Relaxed structures from a DFT study of these cases:
- MoCl5 adsorbed on a full inhibitor layer of butyltrihydroxysilane (bound by Si(nBu)(OH)3 + OH* → SiC4H11O3* + H2O; 3.6 per nm²) on amorphous Al2O3 with 7.2 OH per nm²
- the reaction [C4H10O3Si]H* + MoCl5 → [C4H10O3Si]MoCl4* + HCl at a full inhibitor layer of butyltrihydroxysilane (bound by Si(nBu)(OH)3 + OH* → SiC4H11O3* + H2O; 3.6 per nm²) on amorphous Al2O3 with 7.2 OH per nm²
- the reaction O-H* + MoCl5 → O-MoCl4* + HCl at a full inhibitor layer of butyltrihydroxysilane (bound by Si(nBu)(OH)3 + OH* → SiC4H11O3* + H2O; 3.6 per nm²) on amorphous Al2O3 with 7.2 OH per nm²
- the reaction MoCl5 → MoCl4* + Cl* at a full inhibitor layer of butyltrihydroxysilane (bound by Si(nBu)(OH)3 + OH* → SiC4H11O3* + H2O; 3.6 per nm²) on amorphous Al2O3 with 7.2 OH per nm²
- MoCl5 adsorbed on a full inhibitor layer of butyltrihydroxysilane (bound by Si(nBu)(OH)3 + OH* → SiC4H11O3* + H2O; 3.6 per nm²), less one molecule per cell, on amorphous Al2O3 with 7.2 OH per nm²
- the reaction O-H* + MoCl5 → O-MoCl4* + HCl at a full inhibitor layer of butyltrihydroxysilane (bound by Si(nBu)(OH)3 + OH* → SiC4H11O3* + H2O; 3.6 per nm²), less one molecule per cell, on amorphous Al2O3 with 7.2 OH per nm²
- the reaction [C4H10O3Si]H* + MoCl5 → [C4H10O3Si]MoCl4* + HCl at a full inhibitor layer of butyltrihydroxysilane (bound by Si(nBu)(OH)3 + OH* → SiC4H11O3* + H2O; 3.6 per nm²), less one molecule per cell, on amorphous Al2O3 with 7.2 OH per nm²

They can include metastable forms and reference structures, such as a clean host or a free molecule. Learned potentials proposed many of the starting structures, and made any amorphous part.

A slab (Al36C12Cl5H44MoO67Si3, net moment 1 μB), relaxed in r2SCAN+rVV10 with the first 52 atoms held:
168
Lattice="10.3634 0 0 -0.0736 10.699 0 0 0 30" pbc="T T F"
H 0.559 4.656 6
H 9.607 0.713 6.199
H 5.632 10.403 6.731
O 0.467 5.129 6.829
O 9.748 10.666 6.761
H 9.216 6.821 7.071
O 5.081 10.394 7.52
H 5.85 3.325 7.611
H 1.074 0.032 7.696
O 8.667 6.339 7.703
O 9.895 2.857 7.856
O 7.309 9.059 7.923
O 7.394 1.112 8.008
O 5.21 2.731 8.013
O 2.407 3.369 8.13
Al 9.449 4.684 8.081
Al 1.776 5.05 8.104
O 2.843 6.349 8.106
Al 8.641 10.293 8.097
O 1.708 0.529 8.281
Al 1.059 2.227 8.485
Al 5.694 1.061 8.626
O 7.882 4.029 8.639
O 9.609 8.793 8.656
Al 8.473 2.212 8.85
Al 5.698 9.097 8.78
Al 8.071 7.672 8.858
O 3.776 9.044 9.201
Al 3.864 3.176 9.336
O 0.419 4.942 9.326
O 9.387 0.712 9.424
Al 3.141 7.388 9.432
O 4.031 1.361 9.509
O 6.329 7.542 9.528
Al 2.936 10.63 9.5
O 5.972 10.427 9.972
Al 6.879 4.149 10.114
O 0.801 2.328 10.245
O 5.134 4.168 10.174
Al 10.305 8.272 10.16
O 1.593 7.613 10.329
O 9.011 7.104 10.36
O 7.605 2.534 10.503
O 2.728 4.054 10.619
Al 0.226 0.58 10.739
O 4.096 6.629 10.674
Al 0.954 4.024 10.781
O 1.936 10.629 10.955
O 7.274 5.504 11.122
Al 5.875 6.843 11.183
O 9.971 9.604 11.252
Al 4.009 4.947 11.604
Al 8.878 5.946 11.696
Al 5.947 10.15 11.689
Al 8.069 1.774 12.048
O 10.064 4.585 11.971
Al 1.973 7.258 12.082
O 9.816 1.405 12.168
O 6.353 8.394 12.156
O 7.311 0.285 12.422
O 2.445 5.625 12.564
O 5.226 5.964 12.618
O 0.269 7.46 12.725
O 4.48 10.541 12.655
O 4.501 3.57 12.759
Al 2.57 10.386 12.756
Al 10.04 9.155 12.896
O 2.758 8.482 13.073
O 2.237 1.486 13.201
O 7.552 2.996 13.192
O 8.61 5.97 13.522
O 0.849 10.223 13.536
Al 0.407 1.221 13.648
Al 3.435 2.596 13.739
Al 5.964 3.261 13.803
Al 9.732 4.448 13.81
Al 7.048 8.511 13.786
O 8.797 8.621 14.021
O 0.268 2.936 14.324
Al 2.265 5.34 14.305
Al 5.095 6.122 14.31
Al 4.996 0.143 14.43
O 4.938 1.9 14.516
Al 9.955 7.11 14.529
O 0.565 5.581 14.585
H 1.208 3.244 14.66
O 6.456 9.941 14.687
O 3.203 10.223 14.742
O 9.352 0.904 14.804
O 2.597 3.713 14.799
O 6.463 7.159 14.804
O 6.026 4.701 14.881
O 3.46 6.538 14.861
Al 2.784 8.311 14.941
Al 7.602 5.597 15.048
O 8.663 4.16 15.292
H 2.829 0.08 15.424
O 0.979 8.101 15.355
Al 7.946 0.066 15.463
Al 9.097 2.491 15.663
O 7.467 1.719 16.048
O 8.837 6.674 16
H 0.709 8.794 15.983
H 2.509 2.353 16.192
H 6.221 7.988 16.316
O 2.187 1.455 16.392
O 3.509 8.489 16.553
O 4.989 10.688 16.627
H 6.785 2.014 16.67
O 8.414 9.833 16.812
H 4.703 0.766 17.083
O 10.121 2.433 17.089
O 6.083 8.315 17.238
H 7.756 9.297 17.268
H 9.863 10.289 17.34
Si 4.668 9.191 17.378
Si 0.947 1.409 17.522
O 0.458 10.533 17.468
H 9.929 4.103 17.57
Si 8.935 6.246 17.592
Cl 5.158 2.98 17.728
H 6.743 6.696 17.714
O 7.246 5.845 17.783
O 9.864 5.001 17.958
Cl 4.268 5.91 18.234
H 10.093 8.284 18.166
C 9.425 7.617 18.72
H 8.545 8.222 18.961
H 2.236 2.806 19.066
C 1.614 1.908 19.177
C 4.382 9.504 19.169
H 5.761 0.537 19.33
Mo 5.874 4.705 19.283
H 3.425 10.031 19.274
H 2.293 1.121 19.529
Cl 7.727 3.471 19.544
H 0.608 6.519 19.748
H 4.241 8.538 19.67
H 6.439 9.724 19.808
H 10.33 3.061 19.922
C 5.502 10.293 19.861
C 10.133 7.17 20.007
H 10.148 1.339 20.198
C 0.515 2.159 20.212
H 0.985 8.93 20.221
H 9.025 9.773 20.504
H 9.453 6.565 20.618
Cl 6.456 6.427 20.686
C 0.279 8.353 20.83
Cl 4.619 3.744 20.88
C 9.535 9.271 21.33
C 5.189 10.609 21.319
H 4.334 0.492 21.36
H 6.596 1.612 21.481
C 1.023 2.335 21.638
H 1.756 3.148 21.659
H 0.845 7.968 21.684
H 1.56 1.429 21.944
H 8.783 8.708 21.892
H 4.991 9.673 21.853
H 7.307 0.092 22.021
C 6.384 0.676 22.007
H 9.93 10.05 21.986
H 9.734 3.55 22.337
H 9.517 1.824 22.614
C 10.256 2.63 22.615
H 6.129 0.926 23.038
H 0.257 2.749 23.636

A slab (Al36C12H44O67Si3), relaxed in r2SCAN+rVV10 with the first 52 atoms held:
162
Lattice="10.3634 0 0 -0.0736 10.699 0 0 0 30" pbc="T T F"
H 0.559 4.656 6
H 9.607 0.713 6.199
H 5.632 10.403 6.731
O 0.467 5.129 6.829
O 9.748 10.666 6.761
H 9.216 6.821 7.071
O 5.081 10.394 7.52
H 5.85 3.325 7.611
H 1.074 0.032 7.696
O 8.667 6.339 7.703
O 9.895 2.857 7.856
O 7.309 9.059 7.923
O 7.394 1.112 8.008
O 5.21 2.731 8.013
O 2.407 3.369 8.13
Al 9.449 4.684 8.081
Al 1.776 5.05 8.104
O 2.843 6.349 8.106
Al 8.641 10.293 8.097
O 1.708 0.529 8.281
Al 1.059 2.227 8.485
Al 5.694 1.061 8.626
O 7.882 4.029 8.639
O 9.609 8.793 8.656
Al 8.473 2.212 8.85
Al 5.698 9.097 8.78
Al 8.071 7.672 8.858
O 3.776 9.044 9.201
Al 3.864 3.176 9.336
O 0.419 4.942 9.326
O 9.387 0.712 9.424
Al 3.141 7.388 9.432
O 4.031 1.361 9.509
O 6.329 7.542 9.528
Al 2.936 10.63 9.5
O 5.972 10.427 9.972
Al 6.879 4.149 10.114
O 0.801 2.328 10.245
O 5.134 4.168 10.174
Al 10.305 8.272 10.16
O 1.593 7.613 10.329
O 9.011 7.104 10.36
O 7.605 2.534 10.503
O 2.728 4.054 10.619
Al 0.226 0.58 10.739
O 4.096 6.629 10.674
Al 0.954 4.024 10.781
O 1.936 10.629 10.955
O 7.274 5.504 11.122
Al 5.875 6.843 11.183
O 9.971 9.604 11.252
Al 4.009 4.947 11.604
Al 5.898 10.105 11.638
Al 8.881 5.953 11.723
O 10.051 4.566 11.952
Al 8.015 1.812 12.087
Al 1.993 7.261 12.085
O 9.743 1.329 12.193
O 6.391 8.439 12.204
O 4.393 10.518 12.483
O 6.886 0.542 12.589
O 2.49 5.644 12.579
O 5.237 5.979 12.619
O 0.272 7.419 12.661
Al 2.556 10.394 12.688
O 4.502 3.564 12.756
Al 10.101 9.117 12.898
O 2.736 8.531 13.068
O 7.629 3.116 13.176
O 2.306 1.434 13.318
O 8.604 5.952 13.548
O 0.881 10.227 13.523
Al 0.396 1.201 13.688
Al 3.495 2.587 13.828
Al 6.007 3.332 13.759
Al 9.667 4.404 13.801
Al 7.091 8.487 13.885
Al 5.358 0.233 14.013
O 8.833 8.613 13.978
O 0.297 2.923 14.293
Al 2.29 5.359 14.328
Al 5.137 6.137 14.319
O 5.067 1.903 14.478
O 0.574 5.515 14.527
Al 9.964 7.04 14.471
H 1.203 3.253 14.636
O 9.348 0.942 14.842
O 2.66 3.74 14.843
O 6.598 9.964 14.801
O 6.015 4.697 14.885
O 3.505 6.591 14.876
O 6.489 7.152 14.854
Al 2.832 8.344 14.94
O 3.861 10.009 14.89
O 0.993 8.069 15.176
O 8.681 4.135 15.331
Al 7.589 5.585 15.272
Al 8.071 0.015 15.634
Al 9.13 2.5 15.764
H 3.827 10.267 15.825
O 8.998 6.727 15.982
H 0.766 8.449 16.034
O 7.536 1.664 16.236
H 5.854 7.772 16.541
H 2.577 3.019 16.632
O 2.971 8.547 16.728
H 6.848 1.937 16.844
O 8.556 9.74 16.918
O 1.107 0.222 17.019
O 10.201 2.525 17.127
O 7.305 5.56 17.23
H 9.443 9.982 17.211
H 1.799 10.348 17.173
O 5.42 7.499 17.368
O 2.499 2.503 17.454
H 6.538 6.105 17.518
Si 8.848 6.242 17.545
H 10.028 4.257 17.632
Si 1.097 1.72 17.755
Si 4.102 8.386 17.857
O 9.9 5.134 18.043
O 4.599 9.947 18.104
H 2.2 6.123 18.311
H 3.836 5.526 18.512
H 8.078 8.305 18.507
H 5.335 10.084 18.708
C 8.742 7.516 18.859
C 3.031 6.07 19.021
H 9.73 7.987 18.962
C 3.499 7.496 19.359
H 3.64 1.447 19.495
C 0.833 1.484 19.575
H 10.192 1.046 19.652
H 2.679 8.054 19.825
H 1.884 10.343 19.803
H 2.157 4.321 19.878
H 0.759 2.466 20.059
H 7.288 6.525 20.118
H 4.307 7.47 20.099
H 7.611 9.741 20.119
C 2.585 5.261 20.236
C 8.292 6.96 20.215
C 1.841 0.605 20.323
C 3.212 1.251 20.483
H 8.952 6.144 20.524
H 4.508 4.395 20.72
H 1.778 5.798 20.748
H 6.29 8.786 20.81
H 4.189 10.096 20.869
H 3.088 2.228 20.961
C 7.296 9.174 20.999
C 3.714 4.963 21.213
H 1.45 0.36 21.318
C 4.161 0.393 21.307
C 8.26 8.033 21.303
H 5.157 0.837 21.371
H 9.271 8.434 21.438
H 4.157 5.877 21.617
H 7.226 9.872 21.834
H 3.364 4.374 22.062
H 3.791 0.261 22.327
H 7.982 7.567 22.253

A slab (Al36C12H44O67Si3), relaxed in r2SCAN+rVV10 with the first 52 atoms held:
162
Lattice="10.3634 0 0 -0.0736 10.699 0 0 0 30" pbc="T T F"
H 0.559 4.656 6
H 9.607 0.713 6.199
H 5.632 10.403 6.731
O 0.467 5.129 6.829
O 9.748 10.666 6.761
H 9.216 6.821 7.071
O 5.081 10.394 7.52
H 5.85 3.325 7.611
H 1.074 0.032 7.696
O 8.667 6.339 7.703
O 9.895 2.857 7.856
O 7.309 9.059 7.923
O 7.394 1.112 8.008
O 5.21 2.731 8.013
O 2.407 3.369 8.13
Al 9.449 4.684 8.081
Al 1.776 5.05 8.104
O 2.843 6.349 8.106
Al 8.641 10.293 8.097
O 1.708 0.529 8.281
Al 1.059 2.227 8.485
Al 5.694 1.061 8.626
O 7.882 4.029 8.639
O 9.609 8.793 8.656
Al 8.473 2.212 8.85
Al 5.698 9.097 8.78
Al 8.071 7.672 8.858
O 3.776 9.044 9.201
Al 3.864 3.176 9.336
O 0.419 4.942 9.326
O 9.387 0.712 9.424
Al 3.141 7.388 9.432
O 4.031 1.361 9.509
O 6.329 7.542 9.528
Al 2.936 10.63 9.5
O 5.972 10.427 9.972
Al 6.879 4.149 10.114
O 0.801 2.328 10.245
O 5.134 4.168 10.174
Al 10.305 8.272 10.16
O 1.593 7.613 10.329
O 9.011 7.104 10.36
O 7.605 2.534 10.503
O 2.728 4.054 10.619
Al 0.226 0.58 10.739
O 4.096 6.629 10.674
Al 0.954 4.024 10.781
O 1.936 10.629 10.955
O 7.274 5.504 11.122
Al 5.875 6.843 11.183
O 9.971 9.604 11.252
Al 4.009 4.947 11.604
Al 8.871 5.956 11.72
Al 5.962 10.131 11.665
O 10.044 4.576 11.96
Al 8.067 1.804 12.062
Al 1.972 7.244 12.079
O 9.796 1.366 12.184
O 6.378 8.402 12.179
O 7.154 0.413 12.504
O 4.448 10.517 12.531
O 2.455 5.617 12.563
O 5.231 5.974 12.623
O 4.527 3.567 12.744
O 0.258 7.45 12.707
Al 2.562 10.371 12.734
Al 10.047 9.15 12.901
O 2.754 8.475 13.06
O 2.254 1.473 13.205
O 7.63 3.067 13.202
O 0.865 10.214 13.539
O 8.586 5.97 13.555
Al 0.41 1.204 13.672
Al 3.456 2.595 13.725
Al 6.004 3.283 13.783
Al 9.646 4.418 13.805
Al 7.038 8.462 13.843
O 8.782 8.654 14.011
Al 5.073 0.159 14.209
O 0.239 2.918 14.314
Al 2.264 5.32 14.307
Al 5.113 6.101 14.32
O 4.981 1.887 14.473
O 0.558 5.522 14.54
Al 9.97 7.062 14.488
H 1.157 3.245 14.637
O 6.423 9.918 14.733
O 3.343 10.208 14.714
O 9.348 0.89 14.836
O 2.613 3.69 14.799
O 6.012 4.674 14.897
O 3.473 6.521 14.861
O 6.454 7.142 14.879
Al 2.81 8.297 14.927
O 8.663 4.153 15.349
Al 7.574 5.597 15.268
O 1.006 8.067 15.278
H 2.947 0.047 15.392
Al 7.958 0.01 15.475
Al 9.072 2.479 15.702
H 2.345 2.23 16.031
O 8.983 6.742 15.984
O 7.434 1.667 16.06
H 0.756 8.555 16.075
O 2.046 1.338 16.296
H 6.093 8.004 16.512
O 3.377 8.497 16.588
H 6.754 1.826 16.717
O 8.39 9.793 16.848
O 4.937 0.01 17.046
O 10.096 2.438 17.122
H 4.211 0.635 17.173
O 7.339 5.595 17.294
H 7.703 9.316 17.327
O 5.914 8.313 17.422
Si 8.925 6.225 17.539
Si 4.478 9.145 17.539
H 9.825 10.308 17.511
Si 0.921 1.421 17.557
H 9.999 4.171 17.583
H 6.623 6.132 17.664
O 0.376 10.585 17.782
H 3.531 2.931 17.884
H 2.16 4.017 17.942
O 9.947 5.067 17.973
C 2.74 3.308 18.547
H 3.818 5.856 18.52
H 9.794 8.239 18.529
H 5.145 4.69 18.568
C 9.028 7.52 18.847
H 8.092 8.085 18.872
C 1.845 2.141 18.996
C 4.348 5.148 19.162
C 3.962 9.209 19.316
H 2.91 9.524 19.341
H 2.451 1.372 19.492
H 1.122 2.491 19.742
C 3.4 4.074 19.685
H 3.971 8.19 19.721
H 4.835 0.46 19.804
H 4.816 5.708 19.975
H 5.869 9.848 20.124
H 10.218 6.31 20.182
C 9.373 6.999 20.248
C 4.812 10.134 20.191
H 3.946 3.372 20.326
H 2.625 4.528 20.311
H 8.378 9.691 20.525
H 8.532 6.414 20.642
H 0.238 8.649 20.861
C 9.713 8.122 21.226
C 8.584 9.123 21.435
H 7.66 8.618 21.733
C 4.392 10.138 21.657
H 3.329 10.396 21.721
H 5.175 1.431 22.133
H 4.482 9.123 22.058
H 9.989 7.678 22.188
H 8.835 9.844 22.216
H 6.351 0.158 22.449
C 5.288 0.407 22.497
H 4.987 0.39 23.545

A slab (Al36C12H44O67Si3), relaxed in r2SCAN+rVV10 with the first 52 atoms held:
162
Lattice="10.3634 0 0 -0.0736 10.699 0 0 0 30" pbc="T T F"
H 0.559 4.656 6
H 9.607 0.713 6.199
H 5.632 10.403 6.731
O 0.467 5.129 6.829
O 9.748 10.666 6.761
H 9.216 6.821 7.071
O 5.081 10.394 7.52
H 5.85 3.325 7.611
H 1.074 0.032 7.696
O 8.667 6.339 7.703
O 9.895 2.857 7.856
O 7.309 9.059 7.923
O 7.394 1.112 8.008
O 5.21 2.731 8.013
O 2.407 3.369 8.13
Al 9.449 4.684 8.081
Al 1.776 5.05 8.104
O 2.843 6.349 8.106
Al 8.641 10.293 8.097
O 1.708 0.529 8.281
Al 1.059 2.227 8.485
Al 5.694 1.061 8.626
O 7.882 4.029 8.639
O 9.609 8.793 8.656
Al 8.473 2.212 8.85
Al 5.698 9.097 8.78
Al 8.071 7.672 8.858
O 3.776 9.044 9.201
Al 3.864 3.176 9.336
O 0.419 4.942 9.326
O 9.387 0.712 9.424
Al 3.141 7.388 9.432
O 4.031 1.361 9.509
O 6.329 7.542 9.528
Al 2.936 10.63 9.5
O 5.972 10.427 9.972
Al 6.879 4.149 10.114
O 0.801 2.328 10.245
O 5.134 4.168 10.174
Al 10.305 8.272 10.16
O 1.593 7.613 10.329
O 9.011 7.104 10.36
O 7.605 2.534 10.503
O 2.728 4.054 10.619
Al 0.226 0.58 10.739
O 4.096 6.629 10.674
Al 0.954 4.024 10.781
O 1.936 10.629 10.955
O 7.274 5.504 11.122
Al 5.875 6.843 11.183
O 9.971 9.604 11.252
Al 4.009 4.947 11.604
Al 5.914 10.104 11.64
Al 8.884 5.953 11.717
O 10.045 4.557 11.948
Al 8.021 1.812 12.082
Al 1.988 7.217 12.091
O 9.745 1.331 12.194
O 6.384 8.431 12.21
O 4.4 10.51 12.473
O 6.899 0.546 12.584
O 5.263 5.955 12.603
O 0.245 7.4 12.639
O 4.54 3.546 12.714
O 2.507 5.63 12.66
Al 2.559 10.397 12.677
Al 10.105 9.114 12.899
O 2.711 8.539 13.019
O 2.288 1.46 13.232
O 7.653 3.107 13.195
O 8.589 5.932 13.547
O 0.886 10.23 13.529
Al 0.409 1.202 13.673
Al 3.484 2.601 13.746
Al 6.014 3.319 13.749
Al 9.663 4.388 13.792
Al 7.068 8.473 13.898
Al 5.304 0.234 14.017
O 8.813 8.614 13.966
O 0.288 2.908 14.314
Al 5.165 6.139 14.292
Al 9.94 7.021 14.43
O 5.041 1.906 14.466
Al 2.296 5.404 14.509
O 0.552 5.507 14.518
H 1.212 3.252 14.607
O 2.667 3.721 14.806
O 3.571 6.701 14.797
O 6.531 9.956 14.786
O 3.669 10.114 14.845
O 9.37 0.893 14.861
O 6.018 4.682 14.883
O 6.507 7.127 14.875
Al 2.804 8.404 14.875
O 0.949 8.089 15.105
Al 7.591 5.571 15.255
O 8.696 4.122 15.351
H 3.357 10.629 15.611
Al 7.961 10.69 15.609
Al 9.146 2.471 15.744
H 0.683 8.529 15.921
O 8.994 6.722 15.972
H 2.538 2.452 16.076
O 7.535 1.657 16.201
O 2.288 1.556 16.392
O 2.906 8.446 16.7
H 6.824 1.956 16.768
O 2.293 5.79 16.77
H 5.269 7.318 16.876
O 8.392 9.664 16.901
O 10.198 2.411 17.152
H 1.463 5.547 17.222
O 7.392 5.489 17.267
H 9.21 9.916 17.345
O 4.788 6.697 17.441
Si 8.908 6.227 17.521
Si 3.155 7.057 17.477
Si 1.131 1.534 17.573
H 10.036 4.203 17.604
H 1.45 10.025 17.566
H 6.558 5.784 17.672
O 0.689 10.617 17.671
O 10.05 5.13 17.924
H 3.116 3.703 18.305
H 3.915 2.175 18.592
H 9.815 8.152 18.616
H 8.092 8.156 18.751
C 8.962 7.501 18.85
C 3.191 2.876 19.024
C 1.831 2.182 19.174
H 1.567 7.056 19.35
C 2.657 7.126 19.259
H 5.02 4.935 19.481
H 1.109 2.88 19.615
H 2.65 9.259 19.559
H 3.053 6.226 19.744
H 5.833 3.399 19.783
H 4.226 8.53 19.779
H 1.922 1.354 19.887
C 3.157 8.384 19.98
H 7.862 5.205 20.085
C 5.087 4.094 20.178
C 3.738 3.41 20.341
C 9.1 6.957 20.276
H 10.017 6.365 20.365
H 6.988 6.649 20.564
C 7.923 6.098 20.72
H 3.011 4.108 20.773
H 9.207 7.8 20.968
H 3.822 2.584 21.057
H 5.463 4.48 21.126
C 2.938 8.355 21.493
H 1.883 8.135 21.696
H 3.645 6.326 21.86
H 3.129 9.353 21.9
H 4.882 7.568 22.038
C 8.041 5.676 22.178
C 3.825 7.344 22.21
H 8.957 5.104 22.343
H 7.201 5.056 22.494
H 8.074 6.55 22.833
H 3.654 7.355 23.287

A slab (Al36C12Cl5H44MoO67Si3, net moment 1 μB), relaxed in r2SCAN+rVV10 with the first 52 atoms held:
168
Lattice="10.3634 0 0 -0.0736 10.699 0 0 0 30" pbc="T T F"
H 0.559 4.656 6
H 9.607 0.713 6.199
H 5.632 10.403 6.731
O 0.467 5.129 6.829
O 9.748 10.666 6.761
H 9.216 6.821 7.071
O 5.081 10.394 7.52
H 5.85 3.325 7.611
H 1.074 0.032 7.696
O 8.667 6.339 7.703
O 9.895 2.857 7.856
O 7.309 9.059 7.923
O 7.394 1.112 8.008
O 5.21 2.731 8.013
O 2.407 3.369 8.13
Al 9.449 4.684 8.081
Al 1.776 5.05 8.104
O 2.843 6.349 8.106
Al 8.641 10.293 8.097
O 1.708 0.529 8.281
Al 1.059 2.227 8.485
Al 5.694 1.061 8.626
O 7.882 4.029 8.639
O 9.609 8.793 8.656
Al 8.473 2.212 8.85
Al 5.698 9.097 8.78
Al 8.071 7.672 8.858
O 3.776 9.044 9.201
Al 3.864 3.176 9.336
O 0.419 4.942 9.326
O 9.387 0.712 9.424
Al 3.141 7.388 9.432
O 4.031 1.361 9.509
O 6.329 7.542 9.528
Al 2.936 10.63 9.5
O 5.972 10.427 9.972
Al 6.879 4.149 10.114
O 0.801 2.328 10.245
O 5.134 4.168 10.174
Al 10.305 8.272 10.16
O 1.593 7.613 10.329
O 9.011 7.104 10.36
O 7.605 2.534 10.503
O 2.728 4.054 10.619
Al 0.226 0.58 10.739
O 4.096 6.629 10.674
Al 0.954 4.024 10.781
O 1.936 10.629 10.955
O 7.274 5.504 11.122
Al 5.875 6.843 11.183
O 9.971 9.604 11.252
Al 4.009 4.947 11.604
Al 8.868 5.965 11.722
Al 5.973 10.137 11.698
O 10.015 4.562 11.927
Al 8.136 1.872 12.015
Al 1.957 7.191 12.105
O 9.822 1.387 12.152
O 6.367 8.408 12.158
O 4.442 10.505 12.546
O 7.266 0.427 12.606
O 2.451 5.589 12.644
O 5.256 5.964 12.619
O 4.566 3.543 12.708
O 0.176 7.438 12.718
Al 2.54 10.346 12.662
Al 10.035 9.15 12.919
O 2.702 8.504 13.016
O 7.636 3.099 13.122
O 2.31 1.434 13.175
O 0.881 10.221 13.484
Al 0.495 1.221 13.618
O 8.606 5.989 13.562
Al 3.467 2.605 13.683
Al 6.018 3.219 13.783
Al 9.675 4.357 13.759
Al 6.923 8.37 13.864
O 8.573 9.047 13.924
O 0.32 2.907 14.222
Al 4.913 0.103 14.272
Al 5.145 6.053 14.333
Al 7.859 0.114 14.386
O 4.939 1.836 14.417
O 0.561 5.438 14.507
Al 10.01 6.914 14.492
H 1.233 3.241 14.573
Al 2.302 5.336 14.577
O 6.261 9.848 14.644
O 9.42 0.866 14.695
O 3.54 6.644 14.717
O 2.653 3.644 14.802
O 6.024 4.598 14.886
O 6.516 7.036 14.875
Al 2.744 8.309 14.89
O 3.313 10.112 14.884
O 0.869 8.111 15.126
O 8.685 4.074 15.269
Al 7.574 5.519 15.27
O 7.324 1.605 15.453
Al 8.992 2.368 15.608
H 2.885 10.632 15.609
O 9.004 6.719 15.999
H 0.674 8.546 15.97
H 6.618 1.58 16.119
H 2.399 2.155 16.162
O 2.043 1.274 16.385
O 2.199 5.699 16.607
O 2.944 8.275 16.657
O 10.047 2.302 16.998
H 1.403 5.353 17.067
O 7.48 5.403 17.241
O 4.638 6.226 17.24
H 8.947 10.369 17.32
Cl 5.056 0.668 17.383
H 10.09 3.947 17.418
Si 3.13 6.87 17.411
O 0.167 10.392 17.373
O 7.938 10.404 17.358
Si 0.819 1.275 17.511
Si 9.039 6.026 17.497
H 5.356 6.807 17.52
H 7.134 4.614 17.691
O 10.192 4.893 17.684
H 3.278 3.304 18.023
H 0.261 9.925 18.215
Cl 7.495 2.455 18.658
Mo 6.899 0.108 18.764
Cl 5.938 8.64 18.881
C 9.128 7.054 19.007
H 8.28 7.738 19.046
H 10.029 7.678 19.007
C 3.088 3.401 19.1
H 2.264 4.118 19.207
C 2.6 7.007 19.193
C 1.261 1.593 19.283
H 4.737 4.812 19.289
H 1.461 8.834 19.264
H 3.186 9.097 19.337
H 3.401 1.301 19.411
H 1.69 6.42 19.369
H 0.511 2.312 19.638
C 2.663 2.06 19.683
C 2.388 8.441 19.7
H 1.031 0.671 19.829
H 5.12 3.169 19.796
C 4.339 3.93 19.791
H 3.372 6.519 19.794
Cl 8.737 10.328 20.109
H 8.359 5.375 20.171
H 10.092 5.569 20.238
C 9.154 6.13 20.246
Cl 5.829 0.599 20.741
H 2.696 2.131 20.776
H 4.125 4.188 20.831
H 7.18 7.974 21.162
C 2.299 8.543 21.222
H 1.959 9.55 21.489
C 9.001 6.862 21.581
H 9.646 7.746 21.581
H 1.531 7.852 21.586
H 4.4 8.945 21.577
H 3.975 7.244 21.742
H 6.912 6.399 21.912
C 7.571 7.272 21.897
C 3.622 8.261 21.924
H 9.373 6.206 22.374
H 7.508 7.754 22.874
H 3.524 8.383 23.004
